Relaxed surfaces of CrMn2B3O9 (C2/c)

Miller indices refer to the conventional cell with roughly a = 20.8 Å, b = 4.5 Å, c = 5.7 Å, beta = 93.7°. A slab's termination, or an adsorbate's site, needn't be the most stable one. Unless it was free, the lattice is the bulk crystal's, which may come from another functional.

A (010) slab (24 B, 8 Cr, 16 Mn and 72 O atoms), relaxed in r2SCAN:
120
Lattice="5.6501 0 0 -1.418 20.7546 0 0 0 23.7856" pbc="T T F"
O 3.114 16.615 7.612
O 1.175 17.952 7.555
O 4.162 3.956 7.683
O 0.384 2.442 7.76
O 3.787 6.734 7.783
O 1.679 9.591 7.784
O -0.21 11.172 7.781
O 3.391 13.947 7.819
O 0.981 20.582 7.781
B 2.156 17.327 8.267
B 5.113 3.238 8.363
B 0.73 10.381 8.395
Cr 4.345 15.59 8.445
Mn -0.056 19.007 8.373
B 2.259 20.645 8.432
Cr 2.953 5.073 8.456
Mn 1.899 1.731 8.554
B 4.948 6.845 8.56
Mn 3.167 8.727 8.55
Mn 3.938 12.029 8.556
B 2.198 13.9 8.571
O 3.231 19.731 8.594
O 0.196 5.901 8.935
O 1.298 14.859 8.914
O 3.697 1.16 9.062
O 4.981 8.149 9.089
O 2.123 12.601 9.102
O -0.621 17.295 9.226
O 2.19 3.48 9.375
O 3.566 10.383 9.477
O 2.173 17.34 9.695
O 5.073 3.357 9.787
O 0.731 10.376 9.827
O 0.867 0.788 10.035
O 2.175 7.753 9.994
O -0.699 13.017 10.014
O 3.482 5.766 10.156
O 3.661 15.013 10.152
O 0.82 19.619 10.191
B -0.668 17.319 10.61
Mn 2.583 18.979 10.638
Mn 4.682 1.691 10.668
Cr -0.345 5.129 10.682
Mn 0.371 8.633 10.66
Mn 1.087 12.131 10.665
Cr 1.829 15.662 10.678
B 2.074 3.445 10.759
B 2.797 6.829 10.765
B 4.33 13.948 10.779
B 0.114 20.644 10.798
B 3.557 10.383 10.867
O 4.29 18.32 11.232
O -0.02 16.33 11.331
O 2.602 2.383 11.44
O 1.458 4.498 11.392
O 4.044 9.283 11.504
O 3.065 11.487 11.5
O 2.902 20.702 11.531
O -0.031 6.884 11.578
O 1.497 13.907 11.567
O 2.794 6.883 12.141
O 1.219 9.283 12.215
O 0.24 11.487 12.218
O 4.322 13.907 12.152
O 0.076 20.702 12.186
O 5.427 2.383 12.278
O 4.283 4.498 12.326
O 2.805 16.33 12.388
O 1.464 18.32 12.486
B 0.732 10.383 12.852
B 1.505 13.948 12.94
B 2.939 20.645 12.92
Mn 1.857 1.691 13.05
B 4.898 3.445 12.959
Cr 2.48 5.129 13.036
B -0.028 6.828 12.954
Cr -0.996 15.663 13.04
Mn 3.195 8.632 13.059
Mn 3.912 12.131 13.054
B 2.157 17.319 13.109
Mn -0.242 18.979 13.079
O 3.645 19.619 13.527
O 0.657 5.766 13.562
O 0.835 15.013 13.567
O 3.693 0.789 13.682
O 5 7.753 13.725
O 2.126 13.018 13.705
O 2.248 3.356 13.931
O 3.555 10.376 13.892
O -0.653 17.341 14.023
O 0.739 10.383 14.242
O 5.015 3.479 14.343
O 2.203 17.296 14.492
O 2.156 8.149 14.631
O -0.702 12.602 14.617
O 0.872 1.16 14.656
O 3.021 5.9 14.783
O 4.122 14.86 14.804
B -0.627 13.9 15.147
O 0.406 19.731 15.126
Mn 4.725 1.731 15.165
B 2.123 6.845 15.158
Mn 0.341 8.727 15.169
Mn 1.113 12.029 15.163
Cr 0.128 5.073 15.262
B 3.554 10.38 15.324
Cr 1.518 15.591 15.274
Mn 2.767 19.008 15.346
B -0.565 20.645 15.287
B 2.288 3.238 15.355
B -0.67 17.328 15.451
O 0.962 6.733 15.936
O 4.502 9.589 15.935
O 2.614 11.171 15.938
O 0.565 13.948 15.9
O 3.806 20.583 15.937
O 3.209 2.442 15.958
O 1.337 3.955 16.035
O 0.288 16.616 16.106
O 3.999 17.953 16.163

A (010) slab with OH added as an adsorbate (24 B, 8 Cr, 1 H, 16 Mn and 73 O atoms, net moment 1 μB), relaxed in r2SCAN with the first 81 atoms held:
122
Lattice="5.6501 0 0 -1.418 20.7546 0 0 0 23.7856" pbc="T T F"
O 1.175 17.952 6.305
O 4.162 3.956 6.433
O 3.114 16.615 6.362
O 0.384 2.442 6.51
O 3.787 6.734 6.533
O 1.679 9.591 6.534
O -0.21 11.172 6.531
O 0.981 20.582 6.531
O 3.391 13.947 6.569
B 2.156 17.327 7.017
B 5.113 3.238 7.113
B 0.73 10.381 7.145
Mn -0.056 19.007 7.123
Cr 2.953 5.073 7.206
Cr 4.345 15.59 7.195
B 2.259 20.645 7.182
Mn 1.899 1.731 7.304
B 4.948 6.845 7.31
Mn 3.167 8.727 7.3
Mn 3.938 12.029 7.306
B 2.198 13.9 7.321
O 3.231 19.731 7.344
O 0.196 5.901 7.685
O 1.298 14.859 7.664
O 3.697 1.16 7.812
O 4.981 8.149 7.839
O 2.123 12.601 7.852
O -0.621 17.295 7.976
O 2.19 3.48 8.125
O 3.566 10.383 8.227
O 2.173 17.34 8.445
O 5.073 3.357 8.537
O 0.731 10.376 8.577
O 2.175 7.753 8.744
O 0.867 0.788 8.785
O -0.699 13.017 8.764
O 3.482 5.766 8.906
O 3.661 15.013 8.902
O 0.82 19.619 8.941
Mn 4.682 1.691 9.418
Cr -0.345 5.129 9.432
Mn 0.371 8.633 9.41
Mn 1.087 12.131 9.415
Cr 1.829 15.662 9.428
B -0.668 17.319 9.36
Mn 2.583 18.979 9.388
B 2.074 3.445 9.509
B 2.797 6.829 9.515
B 4.33 13.948 9.529
B 0.114 20.644 9.548
B 3.557 10.383 9.617
O 4.29 18.32 9.982
O 1.458 4.498 10.142
O -0.02 16.33 10.081
O 2.602 2.383 10.19
O -0.031 6.884 10.328
O 4.044 9.283 10.254
O 3.065 11.487 10.25
O 1.497 13.907 10.317
O 2.902 20.702 10.281
O 2.794 6.883 10.891
O 4.322 13.907 10.902
O 0.076 20.702 10.936
O 5.427 2.383 11.028
O 1.219 9.283 10.965
O 0.24 11.487 10.968
O 4.283 4.498 11.076
O 2.805 16.33 11.138
O 1.464 18.32 11.236
B 0.732 10.383 11.602
B 4.898 3.445 11.709
B -0.028 6.828 11.704
B 1.505 13.948 11.69
B 2.939 20.645 11.67
Mn 1.857 1.691 11.8
Cr 2.48 5.129 11.786
Mn 3.195 8.632 11.809
Mn 3.912 12.131 11.804
Cr -0.996 15.663 11.79
Mn -0.242 18.979 11.829
B 2.157 17.319 11.859
O 0.657 5.764 12.311
O 3.624 19.597 12.265
O 3.706 0.797 12.431
O 2.117 12.941 12.363
O 0.841 14.964 12.387
O 5.009 7.758 12.477
O 3.574 10.368 12.646
O 2.241 3.357 12.679
O -0.603 17.293 12.783
O 0.74 10.439 12.998
O 5.01 3.485 13.094
O 2.265 17.286 13.242
O 0.847 1.171 13.41
O 2.161 8.158 13.379
O -0.774 12.773 13.406
O 3.708 14.925 13.438
O 3.023 5.905 13.529
O 0.351 19.714 13.752
Mn 4.699 1.732 13.91
B 2.124 6.851 13.905
Mn 0.353 8.758 13.906
Mn 1.176 12.113 13.925
Cr 0.123 5.085 14.011
Cr 1.73 15.374 14.034
B -0.572 20.638 14.001
B 2.274 3.243 14.103
B 3.567 10.368 14.073
B 4.273 13.836 14.101
Mn 3.036 18.868 14.066
B -0.555 17.153 14.196
O 3.193 2.44 14.703
O 0.966 6.738 14.682
O 4.518 9.584 14.691
O 2.641 11.156 14.702
O 1.481 13.827 14.719
O 0.408 16.326 14.749
O 3.843 20.504 14.693
O 1.331 3.964 14.785
O 4.176 17.754 14.987
O 4.212 13.847 15.455
H 4.336 12.989 15.869

A (010) slab with OH added as an adsorbate (24 B, 8 Cr, 1 H, 16 Mn and 73 O atoms, net moment 3 μB), relaxed in r2SCAN with the first 81 atoms held:
122
Lattice="5.6501 0 0 -1.418 20.7546 0 0 0 23.7856" pbc="T T F"
O 1.175 17.952 6.305
O 4.162 3.956 6.433
O 3.114 16.615 6.362
O 0.384 2.442 6.51
O 3.787 6.734 6.533
O 1.679 9.591 6.534
O -0.21 11.172 6.531
O 0.981 20.582 6.531
O 3.391 13.947 6.569
B 2.156 17.327 7.017
B 5.113 3.238 7.113
B 0.73 10.381 7.145
Mn -0.056 19.007 7.123
Cr 2.953 5.073 7.206
Cr 4.345 15.59 7.195
B 2.259 20.645 7.182
Mn 1.899 1.731 7.304
B 4.948 6.845 7.31
Mn 3.167 8.727 7.3
Mn 3.938 12.029 7.306
B 2.198 13.9 7.321
O 3.231 19.731 7.344
O 0.196 5.901 7.685
O 1.298 14.859 7.664
O 3.697 1.16 7.812
O 4.981 8.149 7.839
O 2.123 12.601 7.852
O -0.621 17.295 7.976
O 2.19 3.48 8.125
O 3.566 10.383 8.227
O 2.173 17.34 8.445
O 5.073 3.357 8.537
O 0.731 10.376 8.577
O 2.175 7.753 8.744
O 0.867 0.788 8.785
O -0.699 13.017 8.764
O 3.482 5.766 8.906
O 3.661 15.013 8.902
O 0.82 19.619 8.941
Mn 4.682 1.691 9.418
Cr -0.345 5.129 9.432
Mn 0.371 8.633 9.41
Mn 1.087 12.131 9.415
Cr 1.829 15.662 9.428
B -0.668 17.319 9.36
Mn 2.583 18.979 9.388
B 2.074 3.445 9.509
B 2.797 6.829 9.515
B 4.33 13.948 9.529
B 0.114 20.644 9.548
B 3.557 10.383 9.617
O 4.29 18.32 9.982
O 1.458 4.498 10.142
O -0.02 16.33 10.081
O 2.602 2.383 10.19
O -0.031 6.884 10.328
O 4.044 9.283 10.254
O 3.065 11.487 10.25
O 1.497 13.907 10.317
O 2.902 20.702 10.281
O 2.794 6.883 10.891
O 4.322 13.907 10.902
O 0.076 20.702 10.936
O 5.427 2.383 11.028
O 1.219 9.283 10.965
O 0.24 11.487 10.968
O 4.283 4.498 11.076
O 2.805 16.33 11.138
O 1.464 18.32 11.236
B 0.732 10.383 11.602
B 4.898 3.445 11.709
B -0.028 6.828 11.704
B 1.505 13.948 11.69
B 2.939 20.645 11.67
Mn 1.857 1.691 11.8
Cr 2.48 5.129 11.786
Mn 3.195 8.632 11.809
Mn 3.912 12.131 11.804
Cr -0.996 15.663 11.79
Mn -0.242 18.979 11.829
B 2.157 17.319 11.859
O 0.66 5.769 12.313
O 0.88 15.009 12.346
O 3.671 19.655 12.302
O 2.118 12.985 12.44
O 3.661 0.74 12.469
O 4.998 7.749 12.476
O 3.561 10.37 12.641
O 2.254 3.363 12.684
O -0.726 17.361 12.799
O 0.737 10.374 12.993
O 5.007 3.501 13.088
O 2.042 17.224 13.237
O 0.879 1.206 13.378
O 2.162 8.15 13.382
O -0.687 12.582 13.363
O 4.157 14.848 13.443
O 3.022 5.9 13.539
B -0.633 13.896 13.843
B 2.127 6.847 13.91
Mn 0.348 8.722 13.919
Mn 1.143 12.026 13.899
Mn 4.761 1.8 13.959
Cr 0.116 5.091 14.01
Mn 2.357 19.385 14.008
O 0.314 19.781 13.987
B 2.288 3.257 14.113
B 3.566 10.372 14.07
B -0.623 20.749 14.101
Cr 1.428 15.683 14.176
B -0.745 17.357 14.185
O 0.495 14.017 14.646
O 3.21 2.484 14.736
O 0.962 6.743 14.687
O 4.507 9.583 14.689
O 2.623 11.168 14.681
O 5.233 0.055 14.804
O 1.317 3.967 14.78
O 0.157 16.687 14.944
O 3.906 18.034 14.883
O 2.492 15.532 15.271
H 4.127 18.075 15.82

A (010) slab with OH added as an adsorbate (24 B, 8 Cr, 1 H, 16 Mn and 73 O atoms, net moment 7 μB), relaxed in r2SCAN with the first 81 atoms held:
122
Lattice="5.6501 0 0 -1.418 20.7546 0 0 0 23.7856" pbc="T T F"
O 1.175 17.952 6.305
O 4.162 3.956 6.433
O 3.114 16.615 6.362
O 0.384 2.442 6.51
O 3.787 6.734 6.533
O 1.679 9.591 6.534
O -0.21 11.172 6.531
O 0.981 20.582 6.531
O 3.391 13.947 6.569
B 2.156 17.327 7.017
B 5.113 3.238 7.113
B 0.73 10.381 7.145
Mn -0.056 19.007 7.123
Cr 2.953 5.073 7.206
Cr 4.345 15.59 7.195
B 2.259 20.645 7.182
Mn 1.899 1.731 7.304
B 4.948 6.845 7.31
Mn 3.167 8.727 7.3
Mn 3.938 12.029 7.306
B 2.198 13.9 7.321
O 3.231 19.731 7.344
O 0.196 5.901 7.685
O 1.298 14.859 7.664
O 3.697 1.16 7.812
O 4.981 8.149 7.839
O 2.123 12.601 7.852
O -0.621 17.295 7.976
O 2.19 3.48 8.125
O 3.566 10.383 8.227
O 2.173 17.34 8.445
O 5.073 3.357 8.537
O 0.731 10.376 8.577
O 2.175 7.753 8.744
O 0.867 0.788 8.785
O -0.699 13.017 8.764
O 3.482 5.766 8.906
O 3.661 15.013 8.902
O 0.82 19.619 8.941
Mn 4.682 1.691 9.418
Cr -0.345 5.129 9.432
Mn 0.371 8.633 9.41
Mn 1.087 12.131 9.415
Cr 1.829 15.662 9.428
B -0.668 17.319 9.36
Mn 2.583 18.979 9.388
B 2.074 3.445 9.509
B 2.797 6.829 9.515
B 4.33 13.948 9.529
B 0.114 20.644 9.548
B 3.557 10.383 9.617
O 4.29 18.32 9.982
O 1.458 4.498 10.142
O -0.02 16.33 10.081
O 2.602 2.383 10.19
O -0.031 6.884 10.328
O 4.044 9.283 10.254
O 3.065 11.487 10.25
O 1.497 13.907 10.317
O 2.902 20.702 10.281
O 2.794 6.883 10.891
O 4.322 13.907 10.902
O 0.076 20.702 10.936
O 5.427 2.383 11.028
O 1.219 9.283 10.965
O 0.24 11.487 10.968
O 4.283 4.498 11.076
O 2.805 16.33 11.138
O 1.464 18.32 11.236
B 0.732 10.383 11.602
B 4.898 3.445 11.709
B -0.028 6.828 11.704
B 1.505 13.948 11.69
B 2.939 20.645 11.67
Mn 1.857 1.691 11.8
Cr 2.48 5.129 11.786
Mn 3.195 8.632 11.809
Mn 3.912 12.131 11.804
Cr -0.996 15.663 11.79
Mn -0.242 18.979 11.829
B 2.157 17.319 11.859
O 0.689 5.793 12.316
O 0.775 14.987 12.259
O 3.668 19.717 12.388
O 4.991 7.737 12.484
O 2.126 13.003 12.462
O 3.669 0.693 12.55
O 3.596 10.393 12.639
O -0.579 17.27 12.634
O 2.389 3.37 12.703
O 5.14 3.579 13.048
O 0.723 10.375 12.989
O 1.943 17.148 13.25
O 1.075 1.239 13.427
O 2.191 8.161 13.38
O 4.056 14.903 13.42
O -0.594 12.707 13.458
O 3.028 5.895 13.551
B 2.159 6.868 13.919
Mn 0.364 8.739 13.917
Mn 1.213 12.062 13.882
B -0.654 14.048 13.885
Cr 0.517 16.276 13.87
Cr 0.172 5.151 14.021
B 2.479 3.404 14.137
B 3.602 10.385 14.071
O -0.162 19.273 14.111
Mn 2.77 20.31 14.113
Mn 5.189 2.168 14.279
H 0.711 19.079 14.483
B 1.399 0.541 14.654
O 1.002 6.771 14.71
O 4.524 9.579 14.689
O 2.661 11.178 14.672
O 0.361 14.537 14.676
O 3.528 2.918 14.837
O 1.329 3.915 14.763
B -1.043 18.35 14.797
O 3.351 18.791 15.011
O 2.657 0.226 15.056
O -0.383 17.211 15.173
O 0.151 0.703 15.337

A (010) slab (24 B, 8 Cr, 16 Mn and 72 O atoms), relaxed in r2SCAN with the first 81 atoms held:
120
Lattice="5.6501 0 0 -1.418 20.7546 0 0 0 23.7856" pbc="T T F"
O 1.175 17.952 6.305
O 4.162 3.956 6.433
O 3.114 16.615 6.362
O 0.384 2.442 6.51
O 3.787 6.734 6.533
O 1.679 9.591 6.534
O -0.21 11.172 6.531
O 0.981 20.582 6.531
O 3.391 13.947 6.569
B 2.156 17.327 7.017
B 5.113 3.238 7.113
B 0.73 10.381 7.145
Mn -0.056 19.007 7.123
Cr 2.953 5.073 7.206
Cr 4.345 15.59 7.195
B 2.259 20.645 7.182
Mn 1.899 1.731 7.304
B 4.948 6.845 7.31
Mn 3.167 8.727 7.3
Mn 3.938 12.029 7.306
B 2.198 13.9 7.321
O 3.231 19.731 7.344
O 0.196 5.901 7.685
O 1.298 14.859 7.664
O 3.697 1.16 7.812
O 4.981 8.149 7.839
O 2.123 12.601 7.852
O -0.621 17.295 7.976
O 2.19 3.48 8.125
O 3.566 10.383 8.227
O 2.173 17.34 8.445
O 5.073 3.357 8.537
O 0.731 10.376 8.577
O 2.175 7.753 8.744
O 0.867 0.788 8.785
O -0.699 13.017 8.764
O 3.482 5.766 8.906
O 3.661 15.013 8.902
O 0.82 19.619 8.941
Mn 4.682 1.691 9.418
Cr -0.345 5.129 9.432
Mn 0.371 8.633 9.41
Mn 1.087 12.131 9.415
Cr 1.829 15.662 9.428
B -0.668 17.319 9.36
Mn 2.583 18.979 9.388
B 2.074 3.445 9.509
B 2.797 6.829 9.515
B 4.33 13.948 9.529
B 0.114 20.644 9.548
B 3.557 10.383 9.617
O 4.29 18.32 9.982
O 1.458 4.498 10.142
O -0.02 16.33 10.081
O 2.602 2.383 10.19
O -0.031 6.884 10.328
O 4.044 9.283 10.254
O 3.065 11.487 10.25
O 1.497 13.907 10.317
O 2.902 20.702 10.281
O 2.794 6.883 10.891
O 4.322 13.907 10.902
O 0.076 20.702 10.936
O 5.427 2.383 11.028
O 1.219 9.283 10.965
O 0.24 11.487 10.968
O 4.283 4.498 11.076
O 2.805 16.33 11.138
O 1.464 18.32 11.236
B 0.732 10.383 11.602
B 4.898 3.445 11.709
B -0.028 6.828 11.704
B 1.505 13.948 11.69
B 2.939 20.645 11.67
Mn 1.857 1.691 11.8
Cr 2.48 5.129 11.786
Mn 3.195 8.632 11.809
Mn 3.912 12.131 11.804
Cr -0.996 15.663 11.79
Mn -0.242 18.979 11.829
B 2.157 17.319 11.859
O 0.658 5.767 12.31
O 3.637 19.605 12.264
O 3.698 0.791 12.431
O 2.154 12.988 12.393
O 0.779 14.923 12.391
O 5.008 7.764 12.469
O 2.245 3.356 12.678
O 3.631 10.415 12.655
O -0.64 17.294 12.773
O 0.791 10.458 12.995
O 5.016 3.483 13.093
O 2.195 17.293 13.244
O 0.858 1.163 13.406
O 2.207 8.151 13.368
O 3.045 5.891 13.523
O 3.751 14.972 13.547
O -0.773 12.726 13.567
B 4.329 13.857 13.735
O 0.368 19.714 13.797
Mn 4.713 1.733 13.914
B 2.155 6.843 13.9
Mn 0.405 8.769 13.888
Cr 0.131 5.089 14.013
Mn 1.326 12.149 14.033
B -0.578 20.634 14.01
B 2.283 3.244 14.103
B 3.635 10.365 14.104
Cr 1.659 15.453 14.059
Mn 2.883 18.932 14.081
B -0.632 17.189 14.21
O 3.202 2.444 14.705
O 0.994 6.743 14.667
O 4.575 9.541 14.673
O 3.816 20.54 14.682
O 1.338 3.967 14.782
O 2.738 11.113 14.778
O 1.511 13.748 14.811
O 0.228 16.33 14.807
O 4.069 17.849 14.938

A (010) slab (24 B, 8 Cr, 16 Mn and 72 O atoms), relaxed in HSE06+D4 with the first 81 atoms held:
120
Lattice="5.6501 0 0 -1.418 20.7546 0 0 0 23.7856" pbc="T T F"
O 1.175 17.952 6.305
O 4.162 3.956 6.433
O 3.114 16.615 6.362
O 0.384 2.442 6.51
O 3.787 6.734 6.533
O 1.679 9.591 6.534
O -0.21 11.172 6.531
O 0.981 20.582 6.531
O 3.391 13.947 6.569
B 2.156 17.327 7.017
B 5.113 3.238 7.113
B 0.73 10.381 7.145
Mn -0.056 19.007 7.123
Cr 2.953 5.073 7.206
Cr 4.345 15.59 7.195
B 2.259 20.645 7.182
Mn 1.899 1.731 7.304
B 4.948 6.845 7.31
Mn 3.167 8.727 7.3
Mn 3.938 12.029 7.306
B 2.198 13.9 7.321
O 3.231 19.731 7.344
O 0.196 5.901 7.685
O 1.298 14.859 7.664
O 3.697 1.16 7.812
O 4.981 8.149 7.839
O 2.123 12.601 7.852
O -0.621 17.295 7.976
O 2.19 3.48 8.125
O 3.566 10.383 8.227
O 2.173 17.34 8.445
O 5.073 3.357 8.537
O 0.731 10.376 8.577
O 2.175 7.753 8.744
O 0.867 0.788 8.785
O -0.699 13.017 8.764
O 3.482 5.766 8.906
O 3.661 15.013 8.902
O 0.82 19.619 8.941
Mn 4.682 1.691 9.418
Cr -0.345 5.129 9.432
Mn 0.371 8.633 9.41
Mn 1.087 12.131 9.415
Cr 1.829 15.662 9.428
B -0.668 17.319 9.36
Mn 2.583 18.979 9.388
B 2.074 3.445 9.509
B 2.797 6.829 9.515
B 4.33 13.948 9.529
B 0.114 20.644 9.548
B 3.557 10.383 9.617
O 4.29 18.32 9.982
O 1.458 4.498 10.142
O -0.02 16.33 10.081
O 2.602 2.383 10.19
O -0.031 6.884 10.328
O 4.044 9.283 10.254
O 3.065 11.487 10.25
O 1.497 13.907 10.317
O 2.902 20.702 10.281
O 2.794 6.883 10.891
O 4.322 13.907 10.902
O 0.076 20.702 10.936
O 5.427 2.383 11.028
O 1.219 9.283 10.965
O 0.24 11.487 10.968
O 4.283 4.498 11.076
O 2.805 16.33 11.138
O 1.464 18.32 11.236
B 0.732 10.383 11.602
B 4.898 3.445 11.709
B -0.028 6.828 11.704
B 1.505 13.948 11.69
B 2.939 20.645 11.67
Mn 1.857 1.691 11.8
Cr 2.48 5.129 11.786
Mn 3.195 8.632 11.809
Mn 3.912 12.131 11.804
Cr -0.996 15.663 11.79
Mn -0.242 18.979 11.829
B 2.157 17.319 11.859
O 0.655 5.766 12.31
O 0.836 15.012 12.311
O 3.645 19.617 12.264
O 3.692 0.783 12.427
O 2.127 13.023 12.449
O 5.001 7.751 12.468
O 3.557 10.376 12.63
O 2.246 3.353 12.67
O -0.652 17.34 12.764
O 0.742 10.385 12.987
O 5.01 3.48 13.089
O 2.21 17.296 13.238
O 0.854 1.167 13.392
O 2.144 8.157 13.367
O -0.687 12.596 13.353
O 3.013 5.913 13.517
O 4.138 14.85 13.538
O 0.378 19.737 13.834
Mn 4.715 1.733 13.896
B 2.115 6.854 13.89
Mn 0.338 8.731 13.898
Mn 1.118 12.027 13.893
B -0.612 13.894 13.877
Cr 0.125 5.07 14.004
Cr 1.515 15.591 14.009
B -0.584 20.649 14.009
B 2.286 3.237 14.09
B 3.555 10.381 14.057
Mn 2.805 18.995 14.071
B -0.661 17.324 14.189
O 0.578 13.942 14.629
O 3.209 2.444 14.688
O 0.956 6.739 14.665
O 4.507 9.588 14.66
O 2.614 11.172 14.664
O 3.797 20.576 14.665
O 1.333 3.953 14.764
O 0.297 16.614 14.838
O 4.009 17.941 14.904

A (010) slab with OH added as an adsorbate (24 B, 8 Cr, 1 H, 16 Mn and 73 O atoms, net moment 1 μB), relaxed in HSE06+D4 with the first 81 atoms held:
122
Lattice="5.6501 0 0 -1.418 20.7546 0 0 0 23.7856" pbc="T T F"
O 1.175 17.952 6.305
O 4.162 3.956 6.433
O 3.114 16.615 6.362
O 0.384 2.442 6.51
O 3.787 6.734 6.533
O 1.679 9.591 6.534
O -0.21 11.172 6.531
O 0.981 20.582 6.531
O 3.391 13.947 6.569
B 2.156 17.327 7.017
B 5.113 3.238 7.113
B 0.73 10.381 7.145
Mn -0.056 19.007 7.123
Cr 2.953 5.073 7.206
Cr 4.345 15.59 7.195
B 2.259 20.645 7.182
Mn 1.899 1.731 7.304
B 4.948 6.845 7.31
Mn 3.167 8.727 7.3
Mn 3.938 12.029 7.306
B 2.198 13.9 7.321
O 3.231 19.731 7.344
O 0.196 5.901 7.685
O 1.298 14.859 7.664
O 3.697 1.16 7.812
O 4.981 8.149 7.839
O 2.123 12.601 7.852
O -0.621 17.295 7.976
O 2.19 3.48 8.125
O 3.566 10.383 8.227
O 2.173 17.34 8.445
O 5.073 3.357 8.537
O 0.731 10.376 8.577
O 2.175 7.753 8.744
O 0.867 0.788 8.785
O -0.699 13.017 8.764
O 3.482 5.766 8.906
O 3.661 15.013 8.902
O 0.82 19.619 8.941
Mn 4.682 1.691 9.418
Cr -0.345 5.129 9.432
Mn 0.371 8.633 9.41
Mn 1.087 12.131 9.415
Cr 1.829 15.662 9.428
B -0.668 17.319 9.36
Mn 2.583 18.979 9.388
B 2.074 3.445 9.509
B 2.797 6.829 9.515
B 4.33 13.948 9.529
B 0.114 20.644 9.548
B 3.557 10.383 9.617
O 4.29 18.32 9.982
O 1.458 4.498 10.142
O -0.02 16.33 10.081
O 2.602 2.383 10.19
O -0.031 6.884 10.328
O 4.044 9.283 10.254
O 3.065 11.487 10.25
O 1.497 13.907 10.317
O 2.902 20.702 10.281
O 2.794 6.883 10.891
O 4.322 13.907 10.902
O 0.076 20.702 10.936
O 5.427 2.383 11.028
O 1.219 9.283 10.965
O 0.24 11.487 10.968
O 4.283 4.498 11.076
O 2.805 16.33 11.138
O 1.464 18.32 11.236
B 0.732 10.383 11.602
B 4.898 3.445 11.709
B -0.028 6.828 11.704
B 1.505 13.948 11.69
B 2.939 20.645 11.67
Mn 1.857 1.691 11.8
Cr 2.48 5.129 11.786
Mn 3.195 8.632 11.809
Mn 3.912 12.131 11.804
Cr -0.996 15.663 11.79
Mn -0.242 18.979 11.829
B 2.157 17.319 11.859
O 0.654 5.765 12.307
O 3.624 19.595 12.255
O 3.707 0.793 12.425
O 2.114 12.944 12.355
O 0.844 14.963 12.383
O 5.011 7.756 12.471
O 3.575 10.367 12.637
O 2.239 3.353 12.668
O -0.597 17.291 12.77
O 0.743 10.442 12.993
O 5.007 3.486 13.09
O 2.28 17.288 13.237
O 0.83 1.177 13.396
O 2.15 8.164 13.365
O -0.774 12.77 13.396
O 3.713 14.921 13.425
O 3.015 5.918 13.513
O 0.335 19.726 13.727
Mn 4.691 1.733 13.891
B 2.117 6.859 13.887
Mn 0.349 8.761 13.887
Mn 1.181 12.109 13.905
Cr 0.123 5.081 14.002
Cr 1.735 15.36 14.015
Mn 3.078 18.853 14.044
B -0.585 20.644 13.98
B 2.273 3.24 14.087
B 3.567 10.367 14.059
B 4.277 13.834 14.087
B -0.537 17.143 14.18
O 3.195 2.44 14.682
O 0.961 6.742 14.661
O 4.525 9.584 14.669
O 2.638 11.151 14.683
O 1.488 13.833 14.697
O 0.428 16.315 14.718
O 3.84 20.496 14.674
O 1.328 3.96 14.764
O 4.2 17.739 14.973
O 4.212 13.844 15.437
H 4.318 12.986 15.848
